Relaxed structures from a DFT study of S on Mo's site at the 1/2⟨111⟩ screw dislocation in Mo (Im-3m)

They can include metastable forms and reference structures, such as a clean host or a free molecule. Learned potentials proposed many of the starting structures, and made any amorphous part.

The defect in the dipole's cell (Mo692S), relaxed in PBEsol with the first 504 atoms held:
693
Lattice="26.8772 -24.396 1.3538 26.8772 24.396 -1.3538 0 0 8.1315" pbc="T T T"
Mo 27.551 21.079 -1.038
Mo 37.763 12.198 -0.619
Mo 18.612 9.994 -0.378
Mo 33.944 9.976 -0.445
Mo 33.944 14.419 -0.445
Mo 18.619 5.584 -0.28
Mo 22.465 7.778 -0.258
Mo 30.125 7.75 -0.296
Mo 26.304 9.98 -0.275
Mo 22.466 12.197 -0.3
Mo 30.128 12.197 -0.337
Mo 26.304 14.414 -0.275
Mo 30.125 16.645 -0.294
Mo 30.104 3.303 -0.164
Mo 26.291 5.543 -0.197
Mo 26.291 18.851 -0.195
Mo 30.104 21.093 -0.162
Mo 18.591 1.157 -0.052
Mo 9.552 3.385 -0.087
Mo 22.445 3.35 -0.132
Mo 26.25 1.105 -0.048
Mo 26.25 23.29 -0.046
Mo 9.573 7.785 0.066
Mo 18.54 -3.298 0.217
Mo 14.756 -1.093 0.219
Mo 40.31 7.77 0.152
Mo 13.46 5.582 0.335
Mo 13.452 9.99 0.295
Mo 36.489 9.981 0.348
Mo 36.489 14.414 0.348
Mo 4.481 -1.073 0.375
Mo 50.574 -1.123 0.409
Mo 14.707 -5.544 0.492
Mo 8.275 1.167 0.533
Mo 17.328 7.789 0.514
Mo 32.672 7.75 0.537
Mo 32.672 12.197 0.495
Mo 32.671 16.646 0.538
Mo 4.43 3.369 0.609
Mo 21.183 9.991 0.593
Mo 28.854 9.975 0.601
Mo 25.027 12.197 0.622
Mo 28.854 14.42 0.602
Mo 10.887 -7.77 0.749
Mo 13.476 1.164 0.683
Mo 17.332 3.379 0.684
Mo 28.844 5.531 0.683
Mo 46.68 5.524 0.719
Mo 21.181 5.573 0.682
Mo 25.023 7.767 0.661
Mo 25.022 16.627 0.661
Mo 28.843 18.864 0.685
Mo 10.882 -3.336 0.824
Mo 28.804 1.088 0.845
Mo 24.998 3.333 0.777
Mo 8.274 5.585 0.841
Mo 24.997 21.062 0.779
Mo 24.946 -1.106 0.948
Mo 21.143 1.14 0.86
Mo 42.856 7.758 0.922
Mo 7.066 -5.528 0.996
Mo 17.288 -1.068 1.019
Mo 24.905 -18.852 1.096
Mo 24.905 -5.544 1.097
Mo 21.092 -3.304 1.065
Mo 12.16 3.405 1.129
Mo 12.16 7.783 1.13
Mo 39.037 9.986 1.128
Mo 32.578 -18.811 1.182
Mo 21.071 -16.646 1.194
Mo 28.732 -16.617 1.158
Mo 24.893 -14.415 1.175
Mo 21.069 -12.198 1.237
Mo 28.731 -12.198 1.2
Mo 24.893 -9.98 1.175
Mo 21.071 -7.75 1.196
Mo 28.732 -7.779 1.159
Mo 7.031 -1.067 1.238
Mo 17.253 -14.42 1.345
Mo 32.585 -14.402 1.279
Mo 17.252 -9.977 1.346
Mo 17.254 -5.528 1.26
Mo 35.217 7.758 1.334
Mo 16.033 9.992 1.327
Mo 35.216 12.198 1.302
Mo 35.217 16.638 1.335
Mo 13.438 -3.337 1.432
Mo 3.176 1.141 1.397
Mo 49.269 1.088 1.41
Mo 16.046 5.584 1.418
Mo 31.4 9.973 1.448
Mo 31.4 14.422 1.449
Mo 13.434 -12.198 1.52
Mo 13.433 -7.771 1.506
Mo 31.394 5.524 1.536
Mo 19.9 7.787 1.502
Mo 23.747 9.985 1.53
Mo 19.897 12.197 1.456
Mo 27.58 12.197 1.513
Mo 23.747 14.409 1.53
Mo 31.394 18.871 1.538
Mo 10.846 1.166 1.581
Mo 6.988 3.379 1.576
Mo 19.891 3.368 1.649
Mo 23.737 5.558 1.61
Mo 27.576 7.757 1.552
Mo 27.576 16.637 1.553
Mo 23.736 18.836 1.611
Mo 16.045 1.166 1.726
Mo 27.551 3.316 1.671
Mo 27.551 21.079 1.672
Mo 27.5 -23.273 1.845
Mo 9.613 -5.544 1.763
Mo 27.5 -1.123 1.845
Mo 23.697 1.122 1.766
Mo 23.645 -21.079 1.938
Mo 23.645 -3.317 1.94
Mo 19.838 -1.074 1.882
Mo 10.861 5.582 1.923
Mo 41.585 9.981 1.909
Mo 27.46 -18.837 2
Mo 27.46 -5.559 2.001
Mo 5.78 -3.297 2.04
Mo 9.564 -1.092 2.039
Mo 23.621 -16.638 2.058
Mo 31.297 -16.608 2.109
Mo 27.449 -14.409 2.081
Mo 23.616 -12.198 2.098
Mo 27.449 -9.986 2.081
Mo 23.62 -7.758 2.059
Mo 19.802 -5.525 2.075
Mo 15.989 -3.308 2.129
Mo 37.763 7.77 2.105
Mo 37.763 12.198 2.091
Mo 19.796 -14.423 2.162
Mo 31.3 -12.198 2.155
Mo 19.796 -9.974 2.163
Mo 1.927 -1.089 2.201
Mo 14.747 7.785 2.193
Mo 35.164 -14.403 2.285
Mo 15.981 -12.198 2.309
Mo 15.98 -7.759 2.277
Mo 51.823 1.105 2.303
Mo 5.729 1.157 2.31
Mo 14.768 3.384 2.347
Mo 18.612 9.994 2.332
Mo 33.944 9.976 2.265
Mo 33.944 14.419 2.266
Mo 47.969 3.303 2.419
Mo 18.619 5.584 2.431
Mo 30.125 7.75 2.415
Mo 26.304 9.98 2.436
Mo 22.466 12.197 2.411
Mo 30.128 12.197 2.373
Mo 26.304 14.414 2.436
Mo 30.125 16.645 2.417
Mo 12.16 -9.986 2.483
Mo 12.16 -5.555 2.483
Mo 12.159 -1.109 2.486
Mo 30.104 3.303 2.546
Mo 26.291 5.543 2.514
Mo 22.465 7.778 2.452
Mo 26.291 18.851 2.515
Mo 30.104 21.093 2.549
Mo 9.552 3.385 2.624
Mo 22.445 3.35 2.579
Mo 26.25 1.105 2.663
Mo 18.591 1.157 2.659
Mo 26.25 23.29 2.665
Mo 26.199 -21.062 2.832
Mo 8.331 -3.307 2.838
Mo 26.198 -3.333 2.834
Mo 22.392 -1.089 2.766
Mo 9.573 7.785 2.777
Mo 22.353 -18.865 2.926
Mo 30.016 -18.822 2.929
Mo 26.174 -16.628 2.949
Mo 26.174 -7.768 2.95
Mo 22.352 -5.531 2.928
Mo 18.54 -3.298 2.928
Mo 14.756 -1.093 2.93
Mo 40.31 7.77 2.862
Mo 22.342 -14.42 3.009
Mo 30.013 -14.404 3.018
Mo 26.17 -12.198 2.989
Mo 22.342 -9.975 3.01
Mo 30.013 -9.992 3.018
Mo 13.46 5.582 3.046
Mo 13.452 9.99 3.005
Mo 18.525 -16.647 3.072
Mo 33.869 -16.606 3.099
Mo 18.525 -12.198 3.116
Mo 18.525 -7.75 3.074
Mo 4.481 -1.073 3.086
Mo 50.574 -1.123 3.12
Mo 36.489 9.981 3.058
Mo 36.489 14.414 3.059
Mo 14.707 -5.544 3.203
Mo 8.275 1.167 3.243
Mo 17.328 7.789 3.224
Mo 32.672 7.75 3.247
Mo 32.672 12.197 3.205
Mo 32.671 16.646 3.249
Mo 37.745 -14.406 3.317
Mo 14.708 -9.982 3.263
Mo 4.43 3.369 3.32
Mo 21.183 9.991 3.303
Mo 28.854 9.975 3.312
Mo 25.027 12.197 3.332
Mo 28.854 14.42 3.313
Mo 13.476 1.164 3.394
Mo 17.332 3.379 3.394
Mo 28.844 5.531 3.393
Mo 46.68 5.524 3.429
Mo 21.181 5.573 3.393
Mo 25.023 7.767 3.371
Mo 25.022 16.627 3.372
Mo 28.844 18.864 3.396
Mo 10.887 -7.77 3.459
Mo 10.882 -3.336 3.535
Mo 24.998 3.333 3.488
Mo 24.997 21.062 3.489
Mo 21.143 1.14 3.571
Mo 28.804 1.088 3.556
Mo 8.274 5.585 3.552
Mo 42.856 7.758 3.633
Mo 28.753 -21.045 3.743
Mo 7.066 -5.528 3.707
Mo 17.288 -1.068 3.73
Mo 24.946 -1.106 3.658
Mo 24.905 -18.852 3.806
Mo 24.905 -5.544 3.808
Mo 21.092 -3.304 3.775
Mo 12.16 3.405 3.839
Mo 12.16 7.783 3.84
Mo 39.037 9.986 3.839
Mo 32.578 -18.811 3.893
Mo 21.071 -16.646 3.905
Mo 28.732 -16.617 3.869
Mo 24.893 -14.415 3.885
Mo 21.069 -12.198 3.948
Mo 28.731 -12.198 3.911
Mo 24.893 -9.98 3.886
Mo 21.071 -7.75 3.906
Mo 28.732 -7.779 3.869
Mo 7.031 -1.067 3.949
Mo 32.585 -14.402 3.989
Mo 17.254 -5.528 3.97
Mo 35.217 7.758 4.045
Mo 16.033 9.992 4.037
Mo 35.216 12.198 4.013
Mo 35.217 16.638 4.045
Mo 17.253 -14.42 4.055
Mo 17.253 -9.977 4.056
Mo 13.438 -3.337 4.143
Mo 3.176 1.141 4.108
Mo 49.269 1.088 4.12
Mo 16.046 5.584 4.129
Mo 13.434 -12.198 4.23
Mo 13.433 -7.771 4.217
Mo 31.394 5.524 4.246
Mo 19.9 7.787 4.213
Mo 23.747 9.985 4.24
Mo 31.4 9.973 4.158
Mo 19.897 12.197 4.166
Mo 27.58 12.197 4.223
Mo 23.747 14.409 4.24
Mo 31.4 14.422 4.159
Mo 31.394 18.871 4.248
Mo 10.846 1.166 4.292
Mo 6.988 3.379 4.286
Mo 23.737 5.558 4.321
Mo 27.576 7.757 4.262
Mo 27.576 16.637 4.264
Mo 23.736 18.836 4.321
Mo 16.045 1.166 4.437
Mo 27.551 3.316 4.381
Mo 19.891 3.368 4.359
Mo 27.551 21.079 4.383
Mo 9.613 -5.544 4.473
Mo 23.697 1.122 4.476
Mo 27.5 -23.273 4.556
Mo 23.645 -21.079 4.649
Mo 19.838 -1.074 4.593
Mo 27.5 -1.123 4.556
Mo 10.861 5.582 4.634
Mo 41.585 9.981 4.619
Mo 27.46 -18.837 4.71
Mo 27.46 -5.559 4.711
Mo 23.645 -3.317 4.651
Mo 9.564 -1.092 4.749
Mo 23.621 -16.638 4.768
Mo 31.297 -16.608 4.82
Mo 27.449 -14.409 4.792
Mo 23.616 -12.198 4.809
Mo 27.449 -9.986 4.792
Mo 23.62 -7.758 4.77
Mo 19.802 -5.525 4.785
Mo 5.78 -3.298 4.751
Mo 15.989 -3.308 4.839
Mo 37.763 7.77 4.815
Mo 37.763 12.198 4.802
Mo 19.796 -14.423 4.873
Mo 31.3 -12.198 4.865
Mo 19.796 -9.974 4.874
Mo 1.927 -1.089 4.911
Mo 14.747 7.785 4.903
Mo 35.164 -14.403 4.996
Mo 15.981 -12.198 5.019
Mo 15.98 -7.759 4.987
Mo 51.823 1.105 5.013
Mo 5.729 1.157 5.021
Mo 18.612 9.994 5.043
Mo 33.944 9.976 4.976
Mo 33.944 14.419 4.976
Mo 47.969 3.303 5.129
Mo 14.768 3.384 5.058
Mo 18.619 5.584 5.141
Mo 30.125 7.75 5.125
Mo 26.304 9.98 5.146
Mo 22.466 12.197 5.121
Mo 30.128 12.197 5.084
Mo 26.304 14.414 5.146
Mo 30.125 16.645 5.127
Mo 12.16 -9.986 5.193
Mo 12.16 -5.555 5.193
Mo 12.159 -1.109 5.196
Mo 26.291 5.543 5.224
Mo 22.465 7.778 5.163
Mo 26.291 18.851 5.226
Mo 30.104 3.303 5.257
Mo 9.552 3.385 5.334
Mo 22.445 3.35 5.289
Mo 30.104 21.093 5.259
Mo 26.25 1.105 5.373
Mo 18.591 1.157 5.369
Mo 26.25 23.29 5.375
Mo 26.199 -21.062 5.543
Mo 8.331 -3.307 5.549
Mo 26.198 -3.333 5.544
Mo 22.392 -1.089 5.476
Mo 9.573 7.785 5.487
Mo 22.353 -18.865 5.636
Mo 30.016 -18.822 5.64
Mo 22.352 -5.531 5.639
Mo 18.54 -3.298 5.638
Mo 14.756 -1.093 5.64
Mo 40.31 7.77 5.573
Mo 26.174 -16.628 5.66
Mo 22.342 -14.42 5.719
Mo 30.013 -14.404 5.729
Mo 26.17 -12.198 5.7
Mo 22.342 -9.975 5.72
Mo 30.013 -9.992 5.729
Mo 26.174 -7.768 5.661
Mo 13.452 9.99 5.716
Mo 18.525 -16.647 5.783
Mo 33.869 -16.606 5.809
Mo 18.525 -12.198 5.827
Mo 18.525 -7.75 5.785
Mo 4.481 -1.073 5.796
Mo 50.574 -1.123 5.83
Mo 13.46 5.582 5.756
Mo 36.489 9.981 5.769
Mo 36.489 14.414 5.769
Mo 14.707 -5.544 5.913
Mo 17.328 7.789 5.935
Mo 32.672 12.197 5.916
Mo 37.745 -14.406 6.027
Mo 14.708 -9.982 5.973
Mo 8.275 1.167 5.954
Mo 4.43 3.369 6.03
Mo 32.672 7.75 5.958
Mo 21.183 9.991 6.014
Mo 28.854 9.975 6.022
Mo 25.027 12.197 6.043
Mo 28.854 14.42 6.024
Mo 32.671 16.646 5.96
Mo 13.476 1.164 6.105
Mo 17.332 3.379 6.105
Mo 28.844 5.531 6.104
Mo 46.68 5.524 6.14
Mo 21.181 5.573 6.103
Mo 25.023 7.767 6.082
Mo 25.022 16.627 6.083
Mo 28.844 18.864 6.107
Mo 10.887 -7.77 6.17
Mo 10.882 -3.336 6.245
Mo 24.998 3.333 6.198
Mo 24.997 21.062 6.2
Mo 21.143 1.14 6.281
Mo 28.804 1.088 6.266
Mo 8.274 5.585 6.262
Mo 42.856 7.758 6.343
Mo 7.066 -5.528 6.417
Mo 17.288 -1.068 6.44
Mo 24.946 -1.106 6.369
Mo 28.753 -21.045 6.454
Mo 24.905 -18.852 6.517
Mo 24.905 -5.544 6.518
Mo 21.092 -3.304 6.486
Mo 39.037 9.986 6.549
Mo 32.578 -18.811 6.603
Mo 21.071 -16.646 6.615
Mo 28.732 -16.617 6.579
Mo 24.893 -14.415 6.596
Mo 28.731 -12.198 6.621
Mo 24.893 -9.98 6.596
Mo 21.071 -7.75 6.617
Mo 28.732 -7.779 6.58
Mo 12.16 3.405 6.55
Mo 12.16 7.783 6.551
Mo 32.585 -14.402 6.7
Mo 21.069 -12.198 6.658
Mo 17.254 -5.528 6.681
Mo 7.031 -1.067 6.659
Mo 16.033 9.992 6.748
Mo 35.216 12.198 6.724
Mo 17.253 -14.42 6.766
Mo 17.253 -9.977 6.767
Mo 3.176 1.141 6.819
Mo 49.269 1.088 6.83
Mo 16.046 5.584 6.839
Mo 35.217 7.758 6.756
Mo 35.217 16.638 6.756
Mo 13.434 -12.198 6.941
Mo 13.433 -7.771 6.927
Mo 13.438 -3.337 6.854
Mo 19.9 7.787 6.924
Mo 31.4 9.973 6.869
Mo 19.897 12.197 6.877
Mo 27.58 12.197 6.934
Mo 31.4 14.422 6.87
Mo 10.846 1.166 7.003
Mo 6.988 3.379 6.997
Mo 31.394 5.524 6.957
Mo 23.737 5.558 7.032
Mo 27.576 7.757 6.973
Mo 23.747 9.985 6.951
Mo 23.747 14.409 6.951
Mo 27.576 16.637 6.974
Mo 23.736 18.836 7.032
Mo 31.394 18.871 6.959
Mo 16.045 1.166 7.148
Mo 27.551 3.316 7.092
Mo 19.891 3.368 7.07
Mo 9.613 -5.544 7.184
Mo 23.697 1.122 7.187
Mo 27.5 -23.273 7.266
Mo 19.838 -1.074 7.304
Mo 27.5 -1.123 7.266
Mo 10.861 5.582 7.345
Mo 41.585 9.981 7.329
Mo 23.645 -21.079 7.359
Mo 27.46 -18.837 7.421
Mo 27.46 -5.559 7.421
Mo 23.645 -3.317 7.361
Mo 23.621 -16.638 7.479
Mo 31.297 -16.608 7.53
Mo 27.449 -14.409 7.502
Mo 23.616 -12.198 7.519
Mo 27.449 -9.986 7.502
Mo 23.62 -7.758 7.48
Mo 19.802 -5.525 7.496
Mo 5.78 -3.297 7.462
Mo 15.989 -3.308 7.55
Mo 9.564 -1.092 7.46
Mo 37.763 7.77 7.526
Mo 19.796 -14.423 7.583
Mo 31.3 -12.198 7.575
Mo 19.796 -9.974 7.584
Mo 1.927 -1.089 7.622
Mo 14.747 7.785 7.614
Mo 35.164 -14.403 7.705
Mo 15.981 -12.198 7.729
Mo 15.98 -7.759 7.698
Mo 51.823 1.105 7.724
Mo 5.729 1.157 7.732
Mo 47.969 3.303 7.84
Mo 14.768 3.384 7.769
Mo 12.16 -9.986 7.904
Mo 12.16 -5.555 7.904
Mo 12.159 -1.109 7.907
Mo 22.392 -1.089 8.187
Mo 26.199 -21.062 8.253
Mo 22.353 -18.865 8.346
Mo 22.352 -5.531 8.349
Mo 8.33 -3.307 8.26
Mo 26.198 -3.333 8.254
Mo 30.016 -18.822 8.35
Mo 26.174 -16.628 8.37
Mo 22.342 -14.42 8.429
Mo 30.013 -14.404 8.439
Mo 26.17 -12.198 8.41
Mo 22.342 -9.975 8.43
Mo 30.013 -9.992 8.439
Mo 26.174 -7.768 8.371
Mo 18.525 -16.647 8.493
Mo 33.869 -16.606 8.519
Mo 18.525 -12.198 8.537
Mo 18.525 -7.75 8.495
Mo 37.745 -14.406 8.737
Mo 14.708 -9.982 8.684
Mo 28.753 -21.045 9.164
Mo 14.741 12.198 -0.547
Mo 18.61 14.403 -0.373
Mo 22.461 16.618 -0.255
Mo 44.13 5.527 -0.094
Mo 40.306 3.328 0.078
Mo 33.859 -3.382 0.202
Mo 37.85 -1.371 0.206
Mo 46.758 -3.368 0.306
Mo 42.916 -1.156 0.402
Mo 36.491 5.541 0.403
Mo 46.713 1.073 0.532
Mo 17.321 12.198 0.469
Mo 37.744 -9.986 0.605
Mo 37.776 -5.538 0.551
Mo 36.484 1.032 0.64
Mo 21.183 14.404 0.595
Mo 32.661 3.295 0.677
Mo 21.176 18.823 0.689
Mo 41.624 -7.789 0.841
Mo 42.865 3.307 0.771
Mo 32.618 -1.157 0.934
Mo 41.628 -3.385 1.027
Mo 28.754 -3.349 1.028
Mo 45.491 -5.583 1.087
Mo 39.014 1.074 1.117
Mo 39.035 5.553 1.125
Mo 32.579 -5.585 1.171
Mo 36.428 -3.405 1.225
Mo 49.319 -3.351 1.227
Mo 32.585 -9.994 1.276
Mo 45.465 -1.155 1.316
Mo 16.032 14.407 1.333
Mo 36.456 -12.196 1.45
Mo 36.459 -7.771 1.41
Mo 35.214 3.297 1.467
Mo 19.895 16.611 1.51
Mo 41.631 1.107 1.58
Mo 45.416 3.298 1.574
Mo 40.327 -9.989 1.653
Mo 31.364 1.072 1.72
Mo 40.365 -5.639 1.765
Mo 41.581 5.541 1.849
Mo 44.201 -7.789 1.879
Mo 35.178 -1.173 1.853
Mo 31.309 -3.368 1.952
Mo 31.298 -7.787 2.106
Mo 44.203 -3.371 2.07
Mo 35.162 -5.583 2.174
Mo 40.401 -1.079 2.194
Mo 48.018 -1.142 2.22
Mo 37.758 3.325 2.16
Mo 14.741 12.199 2.163
Mo 35.163 -9.993 2.283
Mo 33.945 5.524 2.347
Mo 18.611 14.402 2.336
Mo 44.165 1.071 2.385
Mo 39.036 -12.197 2.484
Mo 39.035 -7.793 2.495
Mo 39.055 -3.402 2.481
Mo 22.462 16.617 2.455
Mo 33.922 1.064 2.569
Mo 44.13 5.528 2.616
Mo 30.059 -1.139 2.743
Mo 42.926 -5.577 2.796
Mo 40.314 3.335 2.784
Mo 30.018 -5.574 2.924
Mo 33.879 -3.38 2.903
Mo 37.739 -1.172 2.88
Mo 46.762 -3.367 3.018
Mo 33.877 -12.196 3.142
Mo 33.874 -7.79 3.085
Mo 42.931 -1.158 3.116
Mo 36.49 5.543 3.111
Mo 46.716 1.073 3.243
Mo 17.321 12.199 3.18
Mo 37.742 -9.984 3.316
Mo 37.738 -5.577 3.263
Mo 21.182 14.405 3.306
Mo 36.451 1.091 3.358
Mo 32.659 3.295 3.386
Mo 21.176 18.823 3.4
Mo 42.864 3.309 3.487
Mo 41.62 -7.777 3.561
Mo 32.615 -1.162 3.646
Mo 41.619 -3.376 3.729
Mo 28.754 -3.349 3.739
Mo 45.483 -5.58 3.799
Mo 39.029 1.13 3.841
Mo 39.036 5.55 3.836
Mo 32.583 -5.579 3.881
Mo 36.445 -3.377 3.949
Mo 49.317 -3.351 3.938
Mo 32.583 -9.995 3.988
Mo 45.464 -1.158 4.029
Mo 16.032 14.404 4.043
Mo 36.45 -7.777 4.125
Mo 36.456 -12.197 4.161
Mo 35.21 3.308 4.176
Mo 19.897 16.609 4.22
Mo 41.625 1.089 4.293
Mo 45.417 3.297 4.284
Mo 40.33 -9.986 4.366
Mo 40.321 -5.565 4.441
Mo 31.361 1.073 4.431
Mo 44.196 -7.785 4.591
Mo 35.146 -1.158 4.562
Mo 41.582 5.544 4.559
Mo 31.308 -3.366 4.66
Mo 31.297 -7.787 4.814
Mo 44.188 -3.38 4.784
Mo 40.339 -1.144 4.846
Mo 35.132 -5.589 4.88
Mo 48.018 -1.142 4.932
Mo 37.759 3.345 4.879
Mo 14.741 12.199 4.874
Mo 35.164 -9.99 4.993
Mo 18.61 14.404 5.047
Mo 44.16 1.069 5.097
Mo 33.944 5.527 5.058
Mo 39.037 -12.196 5.194
Mo 39.037 -7.777 5.204
Mo 22.462 16.617 5.166
Mo 39.01 -3.398 5.251
Mo 33.911 1.068 5.284
Mo 44.128 5.525 5.327
Mo 42.897 -5.581 5.509
Mo 30.057 -1.14 5.455
Mo 37.682 -1.109 5.541
Mo 40.313 3.33 5.502
Mo 30.016 -5.573 5.634
Mo 33.88 -3.375 5.622
Mo 46.755 -3.369 5.727
Mo 33.866 -7.791 5.801
Mo 42.919 -1.162 5.815
Mo 36.49 5.542 5.824
Mo 33.877 -12.197 5.854
Mo 37.689 -5.587 5.947
Mo 17.321 12.198 5.89
Mo 37.745 -9.989 6.028
Mo 46.712 1.073 5.954
Mo 21.182 14.404 6.016
Mo 36.442 1.112 6.067
Mo 32.658 3.297 6.098
Mo 21.176 18.823 6.11
Mo 42.863 3.306 6.197
Mo 41.615 -7.785 6.268
Mo 41.618 -3.368 6.432
Mo 32.61 -1.157 6.359
Mo 45.489 -5.584 6.507
Mo 28.753 -3.349 6.45
Mo 39.036 5.556 6.55
Mo 32.576 -5.585 6.592
Mo 36.395 -3.39 6.649
Mo 49.318 -3.35 6.648
Mo 39.031 1.098 6.553
Mo 32.585 -9.995 6.698
Mo 45.464 -1.157 6.74
Mo 36.447 -7.784 6.839
Mo 16.031 14.407 6.752
Mo 36.456 -12.197 6.871
Mo 35.209 3.303 6.896
Mo 19.896 16.61 6.93
Mo 41.619 1.074 7.003
Mo 45.417 3.298 6.995
Mo 40.325 -9.986 7.074
Mo 31.365 1.072 7.143
Mo 40.297 -5.53 7.151
Mo 44.201 -7.787 7.296
Mo 35.184 -1.163 7.281
Mo 41.582 5.542 7.269
Mo 31.313 -3.367 7.37
Mo 31.296 -7.787 7.526
Mo 44.19 -3.378 7.488
Mo 35.145 -5.591 7.599
Mo 40.36 -1.207 7.555
Mo 48.018 -1.142 7.642
Mo 37.762 3.328 7.591
Mo 35.166 -9.987 7.706
Mo 44.16 1.069 7.804
Mo 33.945 5.524 7.769
Mo 39.037 -12.195 7.905
Mo 39.033 -7.769 7.908
Mo 33.923 1.062 7.994
S 39.324 -3.483 8.141
Mo 42.919 -5.588 8.213
Mo 30.057 -1.14 8.165
Mo 30.016 -5.573 8.345
Mo 33.87 -7.787 8.512
Mo 33.876 -12.198 8.564
